Relaxed structures: Ir(001) on BeO(10−10) (wurtzite structure)

The metal film is strained to fit the substrate, and the learned potential PET-MAD placed it. DFT then relaxed the substrate's upper half and the film's two nearest planes, with the rest of the film rigid.

The interface (48 Be, 40 Ir and 48 O atoms), relaxed in r2SCAN+rVV10:
136
Lattice="8.06 0 0 0 8.7249 0 0 0 26.7919" pbc="T T F"
O 2.686 2.053 5.5
O 5.372 2.053 5.5
O 8.059 2.053 5.5
O 2.686 6.415 5.5
O 5.372 6.415 5.5
O 8.059 6.415 5.5
Be 0 3.52 5.75
Be 2.686 3.52 5.75
Be 5.373 3.52 5.75
Be 0 7.883 5.75
Be 2.686 7.883 5.75
Be 5.373 7.883 5.75
Be 1.343 1.495 6.079
Be 4.029 1.495 6.079
Be 6.716 1.495 6.079
Be 1.343 5.857 6.079
Be 4.029 5.857 6.079
Be 6.716 5.857 6.079
O 1.342 4.211 6.15
O 4.029 4.211 6.15
O 6.716 4.211 6.15
O 1.342 8.573 6.15
O 4.029 8.573 6.15
O 6.716 8.573 6.15
Be 1.343 0.046 7.84
Be 4.03 0.046 7.84
Be 6.716 0.046 7.84
O 1.343 1.653 7.819
O 4.03 1.653 7.819
O 6.717 1.653 7.819
Be 1.343 4.408 7.84
Be 4.03 4.408 7.84
Be 6.716 4.408 7.84
O 1.343 6.016 7.819
O 4.03 6.016 7.819
O 6.717 6.016 7.819
Be 0 2.186 8.544
Be 2.687 2.186 8.544
Be 5.373 2.186 8.544
O 0 3.834 8.544
O 2.687 3.834 8.544
O 5.373 3.834 8.544
Be 0 6.549 8.544
Be 2.687 6.549 8.544
Be 5.373 6.549 8.544
O 0 8.196 8.544
O 2.687 8.196 8.544
O 5.373 8.196 8.544
Be 0.015 0.012 10.132
Be 2.697 0.009 10.134
Be 5.383 0.006 10.139
O 0 1.648 10.121
O 2.689 1.648 10.127
O 5.374 1.644 10.123
Be 2.674 4.377 10.128
Be 5.361 4.377 10.128
Be 8.046 4.372 10.136
O 0 6.011 10.138
O 2.682 6.013 10.129
O 5.369 6.015 10.136
Be 1.337 2.196 10.832
Be 4.036 2.2 10.829
Be 6.716 2.191 10.839
O 1.333 3.834 10.846
O 6.688 3.831 10.849
Be 6.716 6.558 10.843
O 4.013 3.845 10.856
Be 1.349 6.556 10.854
Be 4.019 6.554 10.853
O 1.361 8.2 10.875
O 4.036 8.189 10.862
O 6.744 8.195 10.853
O 1.328 2.026 12.478
O 4.046 2.042 12.472
O 6.718 2.024 12.485
Be 1.286 3.67 12.519
Be 3.983 3.67 12.518
Be 6.672 3.663 12.529
O 1.358 6.397 12.517
O 4.005 6.385 12.524
O 6.712 6.399 12.51
Be 1.399 8.041 12.55
Be 4.074 8.039 12.544
Be 6.761 8.043 12.522
Be 2.695 1.48 13.049
Be 5.384 1.41 13.112
O 7.996 4.248 13.104
Be 0.002 5.778 13.095
Be 5.357 5.814 13.131
O 5.432 8.583 13.119
Be 8.056 1.456 13.172
O 2.626 4.175 13.214
O 5.302 4.247 13.206
Be 2.667 5.774 13.238
O 0.071 8.599 13.217
O 2.751 8.663 13.201
Ir 3.084 0.604 15.384
Ir 2.27 3.269 15.385
Ir 4.768 4.111 15.408
Ir 0.583 8.507 15.41
Ir 5.493 1.536 15.545
Ir 7.912 2.356 15.515
Ir 7.16 5.05 15.509
Ir 3.872 6.69 15.534
Ir 6.239 7.59 15.497
Ir 1.474 5.913 15.554
Ir 1.477 1.527 17.328
Ir 3.873 2.394 17.338
Ir 7.11 0.651 17.382
Ir 6.302 3.261 17.384
Ir 0.681 4.123 17.379
Ir 3.104 4.975 17.356
Ir 5.505 5.87 17.382
Ir 7.896 6.774 17.377
Ir 2.244 7.654 17.358
Ir 4.667 8.509 17.378
Ir 3.077 0.647 19.341
Ir 5.495 1.52 19.341
Ir 7.913 2.392 19.341
Ir 2.271 3.265 19.341
Ir 4.689 4.137 19.341
Ir 7.107 5.01 19.341
Ir 1.465 5.882 19.341
Ir 3.883 6.755 19.341
Ir 6.301 7.627 19.341
Ir 0.659 8.499 19.341
Ir 7.107 0.647 21.258
Ir 1.465 1.52 21.258
Ir 3.883 2.392 21.258
Ir 6.301 3.265 21.258
Ir 0.659 4.137 21.258
Ir 3.077 5.01 21.258
Ir 5.495 5.882 21.258
Ir 7.913 6.755 21.258
Ir 2.271 7.627 21.258
Ir 4.689 8.499 21.258

The substrate's slab alone (48 Be and 48 O atoms), relaxed in r2SCAN+rVV10:
96
Lattice="8.06 0 0 0 8.7249 0 0 0 26.7919" pbc="T T F"
O 2.686 2.053 5.5
O 5.372 2.053 5.5
O 8.059 2.053 5.5
O 2.686 6.415 5.5
O 5.372 6.415 5.5
O 8.059 6.415 5.5
Be 0 3.52 5.75
Be 2.686 3.52 5.75
Be 5.373 3.52 5.75
Be 0 7.883 5.75
Be 2.686 7.883 5.75
Be 5.373 7.883 5.75
Be 1.343 1.495 6.079
Be 4.029 1.495 6.079
Be 6.716 1.495 6.079
Be 1.343 5.857 6.079
Be 4.029 5.857 6.079
Be 6.716 5.857 6.079
O 1.342 4.211 6.15
O 4.029 4.211 6.15
O 6.716 4.211 6.15
O 1.342 8.573 6.15
O 4.029 8.573 6.15
O 6.716 8.573 6.15
Be 1.343 0.046 7.84
Be 4.03 0.046 7.84
Be 6.716 0.046 7.84
O 1.343 1.653 7.819
O 4.03 1.653 7.819
O 6.717 1.653 7.819
Be 1.343 4.408 7.84
Be 4.03 4.408 7.84
Be 6.716 4.408 7.84
O 1.343 6.016 7.819
O 4.03 6.016 7.819
O 6.717 6.016 7.819
Be 0 2.186 8.544
Be 2.687 2.186 8.544
Be 5.373 2.186 8.544
O 0 3.834 8.544
O 2.687 3.834 8.544
O 5.373 3.834 8.544
Be 0 6.549 8.544
Be 2.687 6.549 8.544
Be 5.373 6.549 8.544
O 0 8.196 8.544
O 2.687 8.196 8.544
O 5.373 8.196 8.544
Be 2.684 0.004 10.136
Be 5.371 0.004 10.136
Be 8.057 0.004 10.136
O 2.684 1.651 10.136
O 5.371 1.651 10.136
O 8.057 1.651 10.136
Be 2.684 4.367 10.136
Be 5.371 4.367 10.136
Be 8.057 4.367 10.136
O 2.684 6.013 10.136
O 5.371 6.013 10.136
O 8.057 6.013 10.136
Be 1.34 2.225 10.828
Be 4.027 2.225 10.828
Be 6.714 2.225 10.828
O 1.341 3.831 10.845
O 4.027 3.831 10.845
O 6.714 3.831 10.845
Be 1.34 6.587 10.828
Be 4.027 6.587 10.828
Be 6.714 6.587 10.828
O 1.341 8.193 10.845
O 4.027 8.193 10.845
O 6.714 8.193 10.845
O 1.34 2.026 12.523
O 4.026 2.026 12.523
O 6.713 2.026 12.523
O 1.34 6.389 12.523
O 4.026 6.389 12.523
O 6.713 6.389 12.523
Be 1.339 3.671 12.6
Be 4.026 3.671 12.6
Be 6.713 3.671 12.6
Be 1.339 8.033 12.6
Be 4.026 8.033 12.6
Be 6.713 8.033 12.6
Be 2.683 1.335 12.916
Be 5.37 1.335 12.916
Be 8.056 1.335 12.916
Be 2.683 5.698 12.916
Be 5.37 5.698 12.916
Be 8.056 5.698 12.916
O 2.683 4.232 13.167
O 5.37 4.232 13.167
O 8.056 4.232 13.167
O 2.683 8.594 13.167
O 5.37 8.594 13.167
O 8.056 8.594 13.167

The strained film alone (40 Ir atoms), relaxed in r2SCAN+rVV10:
40
Lattice="8.06 0 0 0 8.7249 0 0 0 26.7919" pbc="T T F"
Ir 2.986 0.411 15.339
Ir 5.404 1.283 15.339
Ir 7.822 2.156 15.339
Ir 2.18 3.028 15.339
Ir 4.598 3.901 15.339
Ir 7.016 4.773 15.339
Ir 1.374 5.646 15.339
Ir 3.792 6.518 15.339
Ir 6.21 7.391 15.339
Ir 0.568 8.263 15.339
Ir 7.017 0.411 17.216
Ir 1.375 1.283 17.216
Ir 3.793 2.156 17.216
Ir 6.211 3.028 17.216
Ir 0.569 3.901 17.216
Ir 2.987 4.773 17.216
Ir 5.405 5.646 17.216
Ir 7.823 6.518 17.216
Ir 2.181 7.391 17.216
Ir 4.599 8.263 17.216
Ir 2.987 0.412 19.189
Ir 5.405 1.284 19.189
Ir 7.823 2.157 19.189
Ir 2.181 3.029 19.189
Ir 4.599 3.902 19.189
Ir 7.017 4.774 19.189
Ir 1.375 5.647 19.189
Ir 3.793 6.519 19.189
Ir 6.211 7.392 19.189
Ir 0.569 8.264 19.189
Ir 7.017 0.412 21.106
Ir 1.375 1.284 21.106
Ir 3.793 2.157 21.106
Ir 6.211 3.029 21.106
Ir 0.569 3.902 21.106
Ir 2.987 4.774 21.106
Ir 5.405 5.647 21.106
Ir 7.823 6.519 21.106
Ir 2.181 7.392 21.106
Ir 4.599 8.264 21.106
